Relaxed surfaces of OGa6N5 (P3m1)

Miller indices refer to the conventional cell with roughly a = 3.2 Å, c = 32.5 Å. A slab's termination, or an adsorbate's site, needn't be the most stable one. Unless it was free, the lattice is the bulk crystal's, which may come from another functional.

A (0001) slab (12 Ga, 10 N and 2 O atoms), relaxed in r2SCAN with the first 16 atoms held:
24
Lattice="3.1685 0 0 -1.5842 2.744 0 0 0 43.7078" pbc="T T F"
Ga 0 1.829 12.876
N 0 0 13.545
Ga 0 0 15.478
N 0 1.829 16.147
Ga 0 1.829 18.08
N 0 0 18.749
Ga 0 0 20.682
N 0 1.829 21.351
Ga 0 1.829 23.284
N 0 0 23.952
Ga 0 0 25.886
N 0 1.829 26.554
Ga 0 1.829 28.487
N 0 0 29.156
Ga 0 0 31.089
N 0 1.829 31.758
O 1.584 0.915 7.075
Ga 0 0 7.739
Ga 0 0 10.238
N 0 1.829 10.946
Ga 0 1.829 33.689
N 0 0 34.368
Ga 0 0 36.304
O 0 1.829 36.857

A (10-10) slab (48 Ga, 40 N and 8 O atoms), relaxed in r2SCAN with the first 36 atoms held:
96
Lattice="3.1685 0 0 0 32.153 0 0 0 24.0013" pbc="T T F"
Ga 0 0.47 10.629
Ga 0 2.951 10.629
N 0 6.252 10.629
Ga 0 8.185 10.629
N 0 11.455 10.629
Ga 0 13.388 10.629
N 0 16.659 10.629
Ga 0 18.592 10.629
N 0 21.862 10.629
Ga 0 23.796 10.629
N 0 27.067 10.629
Ga 0 29.008 10.629
N 1.584 3.652 11.543
Ga 1.584 5.582 11.543
N 1.584 8.853 11.543
Ga 1.584 10.787 11.543
N 1.584 14.057 11.543
Ga 1.584 15.99 11.543
N 1.584 19.261 11.543
Ga 1.584 21.194 11.543
N 1.584 24.464 11.543
Ga 1.584 26.398 11.543
O 1.584 29.444 11.543
O 0 31.829 12.458
Ga 1.584 0.47 13.373
Ga 1.584 2.951 13.373
N 1.584 6.252 13.373
Ga 1.584 8.185 13.373
N 1.584 11.455 13.373
Ga 1.584 13.388 13.373
N 1.584 16.659 13.373
Ga 1.584 18.592 13.373
N 1.584 21.862 13.373
Ga 1.584 23.796 13.373
N 1.584 27.067 13.373
Ga 1.584 29.008 13.373
O 0 31.659 7.204
Ga 1.584 0.247 7.823
N 1.584 6.235 7.899
N 1.584 11.464 7.893
N 1.584 16.683 7.896
N 1.584 21.928 7.911
N 1.584 27.232 7.894
Ga 1.584 29.044 8.04
Ga 1.584 2.715 8.124
Ga 1.584 8.024 8.125
Ga 1.584 13.254 8.116
Ga 1.584 18.474 8.114
Ga 1.584 23.722 8.111
N 0 3.632 8.729
Ga 0 5.585 8.692
N 0 8.877 8.742
Ga 0 10.824 8.691
N 0 14.095 8.744
Ga 0 16.042 8.694
N 0 19.317 8.741
Ga 0 21.268 8.694
N 0 24.578 8.73
Ga 0 26.542 8.679
O 0 29.612 8.882
O 1.584 31.909 9.772
Ga 0 5.565 14.246
Ga 0 10.771 14.245
Ga 0 15.973 14.246
Ga 0 21.177 14.248
O 0 29.441 14.238
N 0 3.632 14.316
N 0 8.836 14.279
N 0 14.038 14.278
N 0 19.241 14.277
N 0 24.444 14.274
Ga 0 26.381 14.252
O 1.584 31.901 15.153
Ga 0 0.549 15.927
N 0 6.279 16.146
N 0 11.472 16.142
N 0 16.673 16.143
N 0 21.877 16.142
N 0 27.08 16.137
Ga 0 8.224 16.214
Ga 0 13.416 16.214
Ga 0 18.618 16.215
Ga 0 23.825 16.217
Ga 0 29.044 16.184
Ga 0 3.032 16.277
Ga 1.584 5.459 16.776
Ga 1.584 10.642 16.776
Ga 1.584 15.84 16.775
Ga 1.584 21.044 16.775
Ga 1.584 26.254 16.769
O 1.584 29.565 16.847
N 1.584 8.852 17.016
N 1.584 14.05 17.012
N 1.584 19.254 17.01
N 1.584 24.461 17.008
N 1.584 3.67 17.059

A (10-11) slab (48 Ga, 40 N and 8 O atoms), relaxed in r2SCAN with the first 40 atoms held:
96
Lattice="3.1685 0 0 1.5842 32.2699 0 0 0 26.496" pbc="T T F"
Ga 3.168 25.991 11.065
N 3.168 5.763 11.175
Ga 3.168 7.688 11.339
O 3.168 29.026 11.324
N 3.168 10.947 11.617
Ga 3.168 12.873 11.781
N 1.584 3.094 11.865
Ga 1.584 5.018 12.029
N 3.168 16.132 12.059
Ga 3.168 18.058 12.224
N 1.584 8.277 12.307
O 1.584 31.325 12.438
Ga 1.584 10.203 12.471
N 3.168 21.317 12.502
N 1.584 13.462 12.75
Ga 3.168 23.243 12.666
Ga 1.584 15.388 12.914
N 3.168 26.502 12.944
Ga 3.168 28.436 13.109
N 1.584 18.646 13.192
Ga 1.584 20.573 13.356
Ga 3.168 32.038 13.417
Ga 1.584 2.24 13.628
N 1.584 23.831 13.635
Ga 1.584 25.758 13.799
N 1.584 5.529 13.909
Ga 1.584 7.455 14.073
O 1.584 28.793 14.058
N 1.584 10.714 14.351
Ga 1.584 12.64 14.515
N 3.168 2.861 14.599
Ga 3.168 4.784 14.763
N 1.584 15.898 14.793
N 3.168 8.044 15.041
Ga 1.584 17.825 14.958
Ga 3.168 9.97 15.206
N 1.584 21.083 15.236
O 3.168 31.092 15.172
Ga 1.584 23.01 15.4
N 3.168 13.228 15.484
O 1.584 31.409 7.445
Ga 3.168 32.102 7.96
Ga 1.584 2.331 8.411
N 1.584 5.927 8.468
Ga 1.584 7.689 8.839
N 1.584 11.173 8.894
N 3.168 3.24 9.097
Ga 3.168 5.189 9.187
Ga 1.584 12.935 9.269
N 1.584 16.372 9.335
N 3.168 8.515 9.513
Ga 3.168 10.459 9.626
Ga 1.584 18.135 9.705
N 1.584 21.555 9.771
O 3.168 31.524 9.902
N 3.168 13.727 9.963
Ga 3.168 15.668 10.076
Ga 1.584 23.317 10.14
N 1.584 26.673 10.267
N 3.168 18.918 10.407
Ga 3.168 20.856 10.52
Ga 1.584 28.47 10.469
Ga 1.584 32.225 10.712
Ga 3.168 2.427 10.938
N 3.168 24.076 10.866
Ga 3.168 15.15 15.608
N 1.584 26.241 15.694
Ga 1.584 28.156 15.848
N 3.168 18.4 15.918
Ga 1.584 31.921 15.941
Ga 3.168 20.328 16.051
N 3.168 23.577 16.361
Ga 3.168 2.098 16.494
Ga 3.168 25.495 16.519
N 3.168 5.332 16.706
O 3.168 28.607 16.7
Ga 3.168 7.273 16.912
N 3.168 10.511 17.144
N 1.584 2.649 17.339
Ga 1.584 4.46 17.261
Ga 3.168 12.446 17.359
N 3.168 15.691 17.559
Ga 1.584 9.628 17.704
N 1.584 7.823 17.774
Ga 3.168 17.619 17.794
N 3.168 20.88 18.006
Ga 1.584 14.808 18.12
N 1.584 13.006 18.213
Ga 3.168 22.81 18.245
N 3.168 26.102 18.452
N 1.584 18.188 18.642
Ga 1.584 19.989 18.561
Ga 3.168 28.074 18.622
Ga 1.584 25.209 19.004
N 1.584 23.404 19.074
O 1.584 28.63 19.212
